Relaxed crystal structures

CdZn4S5 (P3m1), relaxed in HSE06:
{"group": "P3m1", "cell": {"a": 3.892, "c": 32.057}, "sites": [["Cd", "1a", 0, 0, 0], ["Cd", "1a", 0, 0, 0.2087], ["Zn", "1a", 0, 0, 0.4087], ["Zn", "1a", 0, 0, 0.6029], ["Zn", "1a", 0, 0, 0.7971], ["Zn", "1b", "1/3", "2/3", 0.1026], ["Zn", "1b", "1/3", "2/3", 0.3115], ["Zn", "1b", "1/3", "2/3", 0.5058], ["Zn", "1b", "1/3", "2/3", 0.7], ["Zn", "1b", "1/3", "2/3", 0.8939], ["S", "1a", 0, 0, 0.079], ["S", "1a", 0, 0, 0.2877], ["S", "1a", 0, 0, 0.482], ["S", "1a", 0, 0, 0.6762], ["S", "1a", 0, 0, 0.8704], ["S", "1b", "1/3", "2/3", 0.1757], ["S", "1b", "1/3", "2/3", 0.3849], ["S", "1b", "1/3", "2/3", 0.5791], ["S", "1b", "1/3", "2/3", 0.7733], ["S", "1b", "1/3", "2/3", 0.967]]}

Na2Zn2S3 (P21/c), relaxed in HSE06:
{"group": "P2_1/c", "cell": {"a": 6.971, "b": 7.104, "c": 6.965, "beta": 118.4}, "sites": [["Na", "4e", 0.132, 0.1612, 0.4029], ["Zn", "4e", 0.3441, 0.6152, 0.5725], ["S", "2a", 0, 0, 0], ["S", "4e", 0.3621, 0.5959, 0.2385]]}
